Relaxed structures: I-42m NiSi3P4(100) on I4/mmm Ca4As2O(001)

2 cells of NiSi3P4(100) on 5 of Ca4As2O(001), with [001] along [2-10]; the film is strained by −1.7% and −2.0% in the plane and +2.2% along its normal. The learned potential PET-MAD placed the film on the substrate, for up to three pairs of terminations. DFT then relaxed up to 6 Å on each side of the interface, with the rest of the substrate held and the rest of the film rigid, and the same atoms of each slab alone.

The interface (30 As, 60 Ca, 18 Ni, 15 O, 72 P and 54 Si atoms), relaxed in r2SCAN+rVV10:
249
Lattice="4.5304 9.0607 0 -9.0607 4.5304 0 0 0 60.48" pbc="T T F"
Ca 0.002 0.004 7.456
Ca -4.529 4.535 7.456
Ca 0.001 4.535 7.456
Ca -4.529 9.065 7.456
Ca 0.002 9.065 7.456
As -2.268 2.263 7.862
As -6.798 6.793 7.862
As -2.268 6.793 7.862
As 2.263 6.793 7.862
As -2.268 11.324 7.862
O -4.531 4.529 9.927
O -0.001 4.529 9.927
O -4.531 9.06 9.927
O -0.001 9.06 9.927
O 4.53 9.06 9.927
Ca -0.003 2.265 9.977
Ca -6.798 4.53 9.974
Ca -2.268 4.53 9.974
Ca 2.263 4.53 9.974
Ca -4.533 6.795 9.977
Ca -0.003 6.795 9.977
Ca -2.268 9.061 9.974
Ca 2.263 9.061 9.974
Ca -4.533 11.326 9.977
Ca -0.003 11.326 9.977
As -2.265 2.265 12.075
As -6.796 6.795 12.075
As -2.265 6.795 12.075
As 2.265 6.795 12.075
As -2.265 11.326 12.075
Ca 0 0 12.604
Ca -4.53 4.53 12.604
Ca 0 4.53 12.604
Ca -4.53 9.061 12.604
Ca 0 9.061 12.604
Ca -2.265 2.265 15.02
Ca -6.796 6.795 15.02
Ca -2.265 6.795 15.02
Ca 2.265 6.795 15.02
Ca -2.265 11.326 15.02
As 0 0 15.549
As -4.53 4.53 15.549
As 0 4.53 15.549
As -4.53 9.061 15.549
As 0 9.061 15.549
Ca -4.53 2.265 17.652
O -2.265 2.265 17.652
Ca 0 2.265 17.652
Ca -6.796 4.53 17.652
Ca -2.265 4.53 17.652
Ca 2.265 4.53 17.652
O -6.796 6.795 17.652
Ca -4.53 6.795 17.652
O -2.265 6.795 17.652
Ca 0 6.795 17.652
O 2.265 6.795 17.652
Ca -2.265 9.061 17.652
Ca 2.265 9.061 17.652
Ca -4.53 11.326 17.652
O -2.265 11.326 17.652
As 0 0 19.754
As -4.53 4.53 19.754
As 0 4.53 19.754
As -4.53 9.061 19.754
As 0 9.061 19.754
Ca -2.265 2.265 20.283
Ca -6.796 6.795 20.283
Ca -2.265 6.795 20.283
Ca 2.265 6.795 20.283
Ca -2.265 11.326 20.283
Ca 0 0 22.699
Ca -4.53 4.53 22.699
Ca 0 4.53 22.699
Ca -4.53 9.061 22.699
Ca 0 9.061 22.699
As -2.265 2.265 23.228
As -6.796 6.795 23.228
As -2.265 6.795 23.228
As 2.265 6.795 23.228
As -2.265 11.326 23.228
O -0.009 4.514 25.032
O -0.016 9.06 25.093
Ca -6.798 4.521 25.237
Ca 0.026 11.293 25.248
O -4.528 13.583 25.229
Ca -0.017 2.271 25.342
O -4.499 4.505 25.314
Ca -4.467 6.802 25.278
Ca -0.009 6.794 25.307
Ca 2.241 8.986 25.259
O -4.559 9.065 25.294
Ca -2.26 9.053 25.263
Ca -4.604 11.32 25.252
Ca -2.211 4.582 25.365
Ca 2.204 4.557 25.375
As -2.273 6.957 27.316
As -2.302 2.023 27.366
As -6.687 6.694 27.356
As 2.272 6.805 27.395
As -2.343 11.375 27.364
Ca -4.578 4.508 27.824
Ca 4.452 8.918 27.924
Ca -4.524 9.106 27.898
Ca -0.102 9.064 28.135
Ca -0.081 5.533 28.76
P -7.484 6.186 29.487
P 2.305 10.121 29.518
P -1.409 11.685 29.552
P -2.63 4.609 29.73
Si 1.112 3.566 30.666
Si -6.68 4.442 30.703
Ni 3.086 8.524 30.713
Si -4.42 8.534 30.803
Ni -1.051 10.014 30.942
Si -2.363 2.768 30.951
Si -0.449 7.83 30.98
Si -3.489 6.193 31.073
P -4.13 13.075 31.885
P 1.649 7.534 32.008
P -2.819 9.579 32.071
P -0.504 3.038 32.172
P -5.181 5.237 32.238
P -6.273 8.428 32.171
P 0.486 10.915 32.185
P -1.641 6.374 32.319
Si -3.47 11.394 33.295
Si -0.049 1.223 33.375
Si 2.249 5.747 33.358
Si 1.179 9.191 33.438
Si -4.596 3.53 33.544
Ni -1.115 4.641 33.479
Ni -5.721 6.858 33.546
Si -2.241 8.048 33.616
P -2.766 4.125 34.733
P 0.51 5.191 34.726
P -7.387 6.346 34.739
P -4.078 7.445 34.767
P 2.85 9.671 34.813
P -5.145 10.951 34.756
P -1.798 11.905 34.786
P -0.517 8.714 34.852
Si -2.295 2.377 36.086
Si 1.104 3.514 36.085
Si -6.825 4.642 36.086
Si -3.426 5.779 36.085
Si -0.019 6.913 36.088
Ni 3.371 8.044 36.077
Si -4.549 9.178 36.088
Ni -1.159 10.309 36.077
P -0.604 3.02 37.442
P -5.134 5.285 37.442
P -1.716 6.271 37.438
P 1.748 7.518 37.364
P -6.247 8.536 37.438
P -2.782 9.783 37.364
P 0.466 10.835 37.361
P -4.064 13.1 37.361
Si -0.019 1.25 38.722
Si -4.549 3.515 38.722
Ni -1.159 4.646 38.711
Si 2.236 5.774 38.72
Ni -5.69 6.911 38.711
Si -2.295 8.04 38.72
Si 1.104 9.177 38.718
Si -3.426 11.442 38.718
P -2.782 4.12 39.997
P 0.466 5.172 39.994
P -7.312 6.385 39.997
P -4.064 7.437 39.994
P -0.604 8.683 40.075
P 2.814 9.668 40.071
P -5.134 10.948 40.075
P -1.716 11.933 40.071
Ni 3.371 8.044 41.344
Ni -1.159 10.309 41.344
Si -2.295 2.377 41.353
Si 1.104 3.514 41.352
Si -6.825 4.642 41.353
Si -3.426 5.779 41.352
Si -0.019 6.913 41.356
Si -4.549 9.178 41.356
P 1.748 7.518 42.631
P -2.782 9.783 42.631
P 0.466 10.835 42.628
P -4.064 13.1 42.628
P -0.604 3.02 42.709
P -5.134 5.285 42.709
P -1.716 6.271 42.705
P -6.247 8.536 42.705
Si -0.019 1.25 43.989
Si -4.549 3.515 43.989
Ni -1.159 4.646 43.978
Si 2.236 5.774 43.987
Ni -5.69 6.911 43.978
Si -2.295 8.04 43.987
Si 1.104 9.177 43.986
Si -3.426 11.442 43.986
P -2.782 4.12 45.265
P 0.466 5.172 45.261
P -7.312 6.385 45.265
P -4.064 7.437 45.261
P -0.604 8.683 45.342
P 2.814 9.668 45.339
P -5.134 10.948 45.342
P -1.716 11.933 45.339
Si -2.295 2.377 46.621
Si 1.104 3.514 46.619
Si -6.825 4.642 46.621
Si -3.426 5.779 46.619
Si -0.019 6.913 46.623
Ni 3.371 8.044 46.612
Si -4.549 9.178 46.623
Ni -1.159 10.309 46.612
P -0.556 2.88 47.931
P -5.086 5.145 47.931
P 1.721 7.576 47.894
P -2.809 9.842 47.894
P 0.465 10.792 47.914
P -4.065 13.057 47.914
P -1.74 6.373 47.955
P -6.271 8.639 47.955
Ni -0.99 4.662 48.947
Ni -5.521 6.927 48.947
Si 0.033 1.164 49.326
Si -4.497 3.429 49.326
Si 2.119 5.868 49.276
Si -2.411 8.133 49.276
Si 1.03 9.154 49.369
Si -3.5 11.419 49.369
P -2.576 4.157 50.264
P -7.106 6.422 50.264
P 0.395 5.179 50.531
P -4.136 7.444 50.531
P -0.705 8.56 50.703
P 2.789 9.724 50.695
P -5.236 10.826 50.703
P -1.742 11.989 50.695
Ni 4.066 8.289 51.569
Ni -0.465 10.554 51.569
Si 1.515 3.591 51.677
Si -3.015 5.856 51.677
Si -2.129 2.618 51.872
Si -6.66 4.883 51.872
Si -0.601 6.647 52.095
Si -5.132 8.912 52.095
P -4.032 2.722 53.075
P -0.081 2.655 53.072
P -4.611 4.92 53.072
P -8.562 4.987 53.075

The strained slab of I-42m NiSi3P4(100) alone (18 Ni, 72 P and 54 Si atoms), relaxed in r2SCAN+rVV10:
144
Lattice="4.5304 9.0607 0 -9.0607 4.5304 0 0 0 38.4" pbc="T T F"
P -0.698 0.975 7.386
P -3.369 3.955 7.507
P -7.578 6.184 7.564
P -5.347 2.902 7.692
Si -4.224 8.622 8.307
Si -1.966 2.329 8.697
Si -6.611 4.471 8.753
Si -3.555 6.022 8.77
Si -0.368 7.88 8.843
Ni -0.933 10.068 8.844
Ni 3.2 8.766 9.006
Si -7.537 7.304 9.519
P -6 8.781 9.857
P -2.748 9.569 9.923
P -3.997 12.96 9.942
P -1.636 6.247 9.986
P 1.674 7.538 9.971
P 0.675 10.817 9.981
P -5.135 5.351 10.219
P -0.542 3.074 10.276
Si -0.123 1.126 11.328
Si -4.528 3.508 11.345
Si 2.297 5.78 11.308
Ni -5.962 7.042 11.263
Si -3.395 11.278 11.28
Ni -1.14 4.733 11.438
Si -2.293 7.894 11.36
Si 1.083 9.127 11.39
P -2.776 4.096 12.637
P 0.545 5.186 12.642
P -7.437 6.316 12.645
P -4.178 7.397 12.593
P -0.654 8.63 12.729
P -5.106 10.931 12.702
P -1.712 11.879 12.674
P 2.768 9.613 12.754
Si -2.321 2.339 13.987
Si 1.078 3.476 13.986
Si -6.852 4.604 13.987
Si -3.453 5.741 13.986
Si -0.046 6.875 13.989
Ni 3.344 8.006 13.978
Si -4.576 9.14 13.989
Ni -1.186 10.271 13.978
P -0.63 2.982 15.342
P -5.161 5.247 15.342
P -1.743 6.233 15.339
P 1.722 7.48 15.265
P -6.273 8.498 15.339
P -2.809 9.745 15.265
P 0.439 10.797 15.262
P -4.091 13.062 15.262
Si -0.046 1.212 16.623
Si -4.576 3.477 16.623
Ni -1.186 4.608 16.612
Si 2.209 5.737 16.621
Ni -5.716 6.873 16.612
Si -2.321 8.002 16.621
Si 1.078 9.139 16.619
Si -3.453 11.404 16.619
P -2.809 4.082 17.898
P 0.439 5.134 17.895
P -7.339 6.348 17.898
P -4.091 7.399 17.895
P -0.63 8.645 17.976
P 2.788 9.631 17.972
P -5.161 10.911 17.976
P -1.743 11.896 17.972
Ni 3.344 8.006 19.245
Ni -1.186 10.271 19.245
Si -2.321 2.339 19.254
Si 1.078 3.476 19.253
Si -6.852 4.604 19.254
Si -3.453 5.741 19.253
Si -0.046 6.875 19.257
Si -4.576 9.14 19.257
P 1.722 7.48 20.532
P -2.809 9.745 20.532
P 0.439 10.797 20.529
P -4.091 13.062 20.529
P -0.63 2.982 20.61
P -5.161 5.247 20.61
P -1.743 6.233 20.606
P -6.273 8.498 20.606
Si -0.046 1.212 21.89
Si -4.576 3.477 21.89
Ni -1.186 4.608 21.879
Si 2.209 5.737 21.888
Ni -5.716 6.873 21.879
Si -2.321 8.002 21.888
Si 1.078 9.139 21.887
Si -3.453 11.404 21.887
P -2.809 4.082 23.166
P 0.439 5.134 23.162
P -7.339 6.348 23.166
P -4.091 7.399 23.162
P -0.63 8.645 23.243
P 2.788 9.631 23.239
P -5.161 10.911 23.243
P -1.743 11.896 23.239
Si -2.321 2.339 24.521
Si 1.078 3.476 24.52
Si -6.852 4.604 24.521
Si -3.453 5.741 24.52
Si -0.046 6.875 24.524
Ni 3.344 8.006 24.513
Si -4.576 9.14 24.524
Ni -1.186 10.271 24.513
P -0.583 2.843 25.832
P -5.113 5.108 25.832
P 1.694 7.539 25.795
P -2.836 9.804 25.795
P 0.438 10.754 25.815
P -4.092 13.02 25.815
P -1.767 6.336 25.856
P -6.298 8.601 25.856
Ni -1.017 4.624 26.848
Ni -5.547 6.89 26.848
Si 0.007 1.126 27.227
Si -4.524 3.391 27.227
Si 2.093 5.83 27.177
Si -2.438 8.096 27.177
Si 1.003 9.116 27.27
Si -3.527 11.381 27.27
P -2.602 4.119 28.165
P -7.133 6.384 28.165
P 0.368 5.142 28.432
P -4.162 7.407 28.432
P -0.732 8.523 28.604
P 2.762 9.686 28.596
P -5.262 10.788 28.604
P -1.768 11.951 28.596
Ni 4.039 8.251 29.47
Ni -0.491 10.517 29.47
Si 1.489 3.553 29.578
Si -3.042 5.818 29.578
Si -2.156 2.58 29.773
Si -6.686 4.845 29.773
Si -0.628 6.61 29.996
Si -5.158 8.875 29.996
P -0.107 2.617 30.973
P -4.059 2.684 30.976
P -8.589 4.949 30.976
P -4.638 4.882 30.973

The interface (30 As, 60 Ca, 18 Ni, 15 O, 72 P and 54 Si atoms), relaxed in r2SCAN+rVV10:
249
Lattice="4.5304 9.0607 0 -9.0607 4.5304 0 0 0 60.48" pbc="T T F"
Ca 0.002 0.004 7.452
Ca -4.529 4.535 7.452
Ca 0.001 4.535 7.452
Ca -4.529 9.065 7.452
Ca 0.002 9.065 7.452
As -2.268 2.263 7.858
As -6.798 6.793 7.858
As -2.268 6.793 7.858
As 2.263 6.793 7.858
As -2.268 11.324 7.858
O -4.531 4.529 9.923
O -0.001 4.529 9.923
O -4.531 9.06 9.923
O -0.001 9.06 9.923
O 4.53 9.06 9.923
Ca -0.003 2.265 9.973
Ca -6.798 4.53 9.97
Ca -2.268 4.53 9.97
Ca 2.263 4.53 9.97
Ca -4.533 6.795 9.973
Ca -0.003 6.795 9.973
Ca -2.268 9.061 9.97
Ca 2.263 9.061 9.97
Ca -4.533 11.326 9.973
Ca -0.003 11.326 9.973
As -2.265 2.265 12.071
As -6.796 6.795 12.071
As -2.265 6.795 12.071
As 2.265 6.795 12.071
As -2.265 11.326 12.071
Ca 0 0 12.6
Ca -4.53 4.53 12.6
Ca 0 4.53 12.6
Ca -4.53 9.061 12.6
Ca 0 9.061 12.6
Ca -2.265 2.265 15.016
Ca -6.796 6.795 15.016
Ca -2.265 6.795 15.016
Ca 2.265 6.795 15.016
Ca -2.265 11.326 15.016
As 0 0 15.545
As -4.53 4.53 15.545
As 0 4.53 15.545
As -4.53 9.061 15.545
As 0 9.061 15.545
Ca -4.53 2.265 17.647
O -2.265 2.265 17.647
Ca 0 2.265 17.647
Ca -6.796 4.53 17.647
Ca -2.265 4.53 17.647
Ca 2.265 4.53 17.647
O -6.796 6.795 17.647
Ca -4.53 6.795 17.647
O -2.265 6.795 17.647
Ca 0 6.795 17.647
O 2.265 6.795 17.647
Ca -2.265 9.061 17.647
Ca 2.265 9.061 17.647
Ca -4.53 11.326 17.647
O -2.265 11.326 17.647
As 0 0 19.75
As -4.53 4.53 19.75
As 0 4.53 19.75
As -4.53 9.061 19.75
As 0 9.061 19.75
Ca -2.265 2.265 20.279
Ca -6.796 6.795 20.279
Ca -2.265 6.795 20.279
Ca 2.265 6.795 20.279
Ca -2.265 11.326 20.279
Ca 0 0 22.695
Ca -4.53 4.53 22.695
Ca 0 4.53 22.695
Ca -4.53 9.061 22.695
Ca 0 9.061 22.695
As -2.265 2.265 23.224
As -6.796 6.795 23.224
As -2.265 6.795 23.224
As 2.265 6.795 23.224
As -2.265 11.326 23.224
O -0.013 0.017 25.041
O -0.007 9.068 25.056
Ca 2.291 4.59 25.24
O -4.535 9.056 25.19
Ca 0.027 2.224 25.311
Ca -6.825 4.466 25.263
O -4.521 4.502 25.275
Ca -2.263 4.509 25.25
O 0.016 4.521 25.322
Ca -4.505 6.795 25.293
Ca 0.052 6.846 25.28
Ca 2.265 9.066 25.304
Ca -0.072 11.285 25.301
Ca -4.541 11.353 25.258
Ca -2.272 9.106 25.369
As -6.662 6.671 27.343
As 2.263 6.921 27.278
As -2.164 6.804 27.415
As -2.33 11.302 27.378
As -2.347 2.291 27.473
Ca -4.661 4.397 27.843
Ca 0.045 4.613 27.779
Ca -4.715 9.372 28.079
Ca -4.54 13.222 28.357
Ca 0.069 8.938 28.511
P -1.395 2.934 29.53
P -6.932 5.696 29.492
P -3.192 6.35 29.464
P 1.942 4.763 29.696
Si -5.586 3.811 30.535
Si -3.605 8.335 30.628
Si -2.247 4.74 30.743
Si 0.995 6.476 30.832
Si -1.026 1.133 30.928
Si -6.992 7.444 30.893
Ni 0.218 8.556 31.194
Ni -4.825 12.636 31.187
P -1.764 8.816 31.909
P -2.843 12.341 31.899
P 1.534 10.02 32.038
P -4.042 4.503 32.105
P -0.559 5.365 32.124
P 2.859 6.725 32.104
P -5.142 7.621 32.166
P 0.441 2.241 32.277
Si -2.313 10.581 33.245
Si -3.535 2.712 33.379
Si -7.986 4.926 33.379
Si -1.185 7.15 33.356
Si 2.197 8.375 33.43
Si -5.652 9.459 33.383
Ni -4.569 6.045 33.491
Ni -0.085 3.853 33.551
P -1.759 3.256 34.697
P 1.627 4.36 34.69
P -6.235 5.52 34.698
P -2.925 6.613 34.703
P -3.983 10.131 34.73
P -0.66 11.073 34.725
P 0.479 7.828 34.761
P 3.92 8.842 34.778
Si -1.192 1.538 36.038
Si -5.723 3.803 36.038
Si -2.324 4.94 36.037
Si 1.083 6.073 36.041
Si -6.854 7.205 36.037
Si -3.447 8.339 36.041
Ni -0.057 9.47 36.029
Ni -4.587 11.735 36.029
P 2.851 6.679 37.316
P -1.68 8.944 37.316
P 1.568 9.996 37.313
P -2.962 12.261 37.313
P 0.499 2.181 37.394
P -4.032 4.446 37.394
P -0.614 5.431 37.39
P -5.144 7.697 37.39
Si -3.447 2.676 38.674
Ni -0.057 3.807 38.663
Si -7.977 4.941 38.674
Ni -4.587 6.072 38.663
Si -1.192 7.201 38.672
Si 2.207 8.338 38.671
Si -5.723 9.466 38.672
Si -2.324 10.603 38.671
P -1.68 3.281 39.949
P 1.568 4.333 39.946
P -6.21 5.546 39.949
P -2.962 6.598 39.946
P 0.499 7.844 40.027
P 3.917 8.829 40.023
P -4.032 10.109 40.027
P -0.614 11.094 40.023
Si -1.192 1.538 41.305
Si -5.723 3.803 41.305
Si -2.324 4.94 41.304
Si 1.083 6.073 41.308
Si -6.854 7.205 41.304
Si -3.447 8.339 41.308
Ni -0.057 9.47 41.297
Ni -4.587 11.735 41.297
P 2.851 6.679 42.583
P -1.68 8.944 42.583
P 1.568 9.996 42.58
P -2.962 12.261 42.58
P 0.499 2.181 42.661
P -4.032 4.446 42.661
P -0.614 5.431 42.657
P -5.144 7.697 42.657
Si -3.447 2.676 43.941
Ni -0.057 3.807 43.93
Si -7.977 4.941 43.941
Ni -4.587 6.072 43.93
Si -1.192 7.201 43.939
Si 2.207 8.338 43.938
Si -5.723 9.466 43.939
Si -2.324 10.603 43.938
P -1.68 3.281 45.217
P 1.568 4.333 45.213
P -6.21 5.546 45.217
P -2.962 6.598 45.213
P 0.499 7.844 45.294
P 3.917 8.829 45.291
P -4.032 10.109 45.294
P -0.614 11.094 45.291
Si -1.192 1.538 46.573
Si -5.723 3.803 46.573
Si -2.324 4.94 46.571
Si 1.083 6.073 46.575
Si -6.854 7.205 46.571
Si -3.447 8.339 46.575
Ni -0.057 9.47 46.564
Ni -4.587 11.735 46.564
P 1.596 9.918 47.845
P -2.934 12.183 47.845
P 0.492 2.149 47.885
P -4.039 4.414 47.885
P -0.615 5.496 47.9
P 2.828 6.734 47.89
P -5.146 7.761 47.9
P -1.703 8.999 47.89
Ni -0.016 3.832 49.049
Ni -4.547 6.097 49.049
Si -3.47 2.611 49.131
Si -8.001 4.876 49.131
Si -1.188 7.249 49.229
Si -5.719 9.514 49.229
Si 2.178 8.357 49.424
Si -2.353 10.622 49.424
P -1.701 3.312 50.248
P -6.232 5.578 50.248
P 1.577 4.304 50.397
P -2.954 6.569 50.397
P 4.033 8.84 50.644
P -0.498 11.105 50.644
P 0.453 7.658 50.737
P -4.077 9.924 50.737
Ni 0.972 9.672 51.342
Ni -3.558 11.938 51.342
Si -1.528 1.585 51.682
Si -6.058 3.85 51.682
Si -2.435 4.833 51.746
Si -6.966 7.098 51.746
Si 1.221 5.849 52.013
Si -3.309 8.114 52.013
P 0.118 2.567 53.034
P -4.413 4.833 53.034
P -0.552 4.758 53.097
P -5.083 7.023 53.097

The strained slab of I-42m NiSi3P4(100) alone (18 Ni, 72 P and 54 Si atoms), relaxed in r2SCAN+rVV10:
144
Lattice="4.5304 9.0607 0 -9.0607 4.5304 0 0 0 38.4" pbc="T T F"
P -0.978 3.363 7.356
P 1.076 4.368 7.415
P -3.441 6.495 7.446
P -5.614 5.774 7.497
Si -2.125 4.912 8.621
Si -0.845 1.323 8.72
Si 0.919 6.396 8.726
Si -6.831 7.386 8.707
Si -3.592 8.409 8.698
Ni 0.324 8.542 9.17
Ni -4.806 12.747 9.181
Si -5.642 4.753 9.502
P 2.926 6.625 9.835
P 1.662 10.094 9.806
P -2.831 12.384 9.845
P -1.675 8.868 9.854
P -3.638 4.32 10.128
P -0.565 5.448 10.135
P 0.596 2.257 10.153
P -5.16 7.769 10.169
Si 2.147 8.309 11.098
Ni -4.66 5.938 11.238
Si -2.258 10.616 11.183
Si -8.122 4.892 11.301
Si -1.2 7.207 11.331
Si -3.392 2.54 11.395
Ni -0.016 3.846 11.428
Si -5.644 9.566 11.366
P -1.656 3.262 12.631
P 1.642 4.389 12.622
P -6.295 5.506 12.597
P -3.021 6.591 12.575
P 0.514 7.844 12.652
P 3.79 8.801 12.654
P -3.93 10.16 12.665
P -0.628 11.079 12.665
Ni -0.057 9.473 13.944
Ni -4.587 11.738 13.944
Si -1.192 1.54 13.953
Si -5.723 3.806 13.953
Si -2.324 4.943 13.952
Si 1.083 6.076 13.955
Si -6.854 7.208 13.952
Si -3.447 8.341 13.955
P 2.85 6.682 15.23
P -1.68 8.947 15.23
P 1.568 9.999 15.227
P -2.962 12.264 15.227
P 0.499 2.184 15.308
P -4.032 4.449 15.308
P -0.614 5.434 15.305
P -5.144 7.699 15.305
Si -3.447 2.679 16.589
Ni -0.057 3.81 16.578
Si -7.978 4.944 16.589
Ni -4.587 6.075 16.578
Si -1.192 7.203 16.587
Si 2.207 8.341 16.585
Si -5.723 9.469 16.587
Si -2.324 10.606 16.585
P -1.68 3.284 17.864
P 1.568 4.336 17.861
P -6.21 5.549 17.864
P -2.962 6.601 17.861
P 0.499 7.847 17.942
P 3.916 8.832 17.938
P -4.032 10.112 17.942
P -0.614 11.097 17.938
Si -1.192 1.54 19.22
Si -5.723 3.806 19.22
Si -2.324 4.943 19.219
Si 1.083 6.076 19.222
Si -6.854 7.208 19.219
Si -3.447 8.341 19.222
Ni -0.057 9.473 19.211
Ni -4.587 11.738 19.211
P 2.85 6.682 20.498
P -1.68 8.947 20.498
P 1.568 9.999 20.494
P -2.962 12.264 20.494
P 0.499 2.184 20.575
P -4.032 4.449 20.575
P -0.614 5.434 20.572
P -5.144 7.699 20.572
Ni -0.057 3.81 21.845
Ni -4.587 6.075 21.845
Si -3.447 2.679 21.856
Si -7.978 4.944 21.856
Si -1.192 7.203 21.854
Si 2.207 8.341 21.852
Si -5.723 9.469 21.854
Si -2.324 10.606 21.852
P -1.68 3.284 23.131
P 1.568 4.336 23.128
P -6.21 5.549 23.131
P -2.962 6.601 23.128
P 0.499 7.847 23.209
P 3.916 8.832 23.205
P -4.032 10.112 23.209
P -0.614 11.097 23.205
Si -1.192 1.54 24.487
Si -5.723 3.806 24.487
Si -2.324 4.943 24.486
Si 1.083 6.076 24.49
Si -6.854 7.208 24.486
Si -3.447 8.341 24.49
Ni -0.057 9.473 24.478
Ni -4.587 11.738 24.478
P 0.492 2.152 25.799
P -4.039 4.417 25.799
P -0.616 5.499 25.814
P 2.828 6.736 25.805
P -5.146 7.764 25.814
P -1.703 9.002 25.805
P 1.596 9.921 25.759
P -2.934 12.186 25.759
Si -3.47 2.614 27.046
Ni -0.017 3.835 26.964
Si -8.001 4.879 27.046
Ni -4.547 6.1 26.964
Si -1.188 7.252 27.144
Si -5.719 9.517 27.144
Si 2.177 8.36 27.338
Si -2.353 10.625 27.338
P -1.701 3.315 28.163
P -6.232 5.58 28.163
P 1.577 4.307 28.311
P -2.954 6.572 28.311
P 4.032 8.843 28.559
P -0.498 11.108 28.559
P 0.453 7.661 28.652
P -4.077 9.926 28.652
Ni 0.972 9.675 29.257
Ni -3.558 11.941 29.257
Si -1.528 1.588 29.597
Si -6.058 3.853 29.597
Si -2.436 4.836 29.66
Si -6.966 7.101 29.66
Si 1.221 5.852 29.927
Si -3.309 8.117 29.927
P 0.117 2.57 30.949
P -4.413 4.835 30.949
P -0.553 4.761 31.011
P -5.083 7.026 31.011
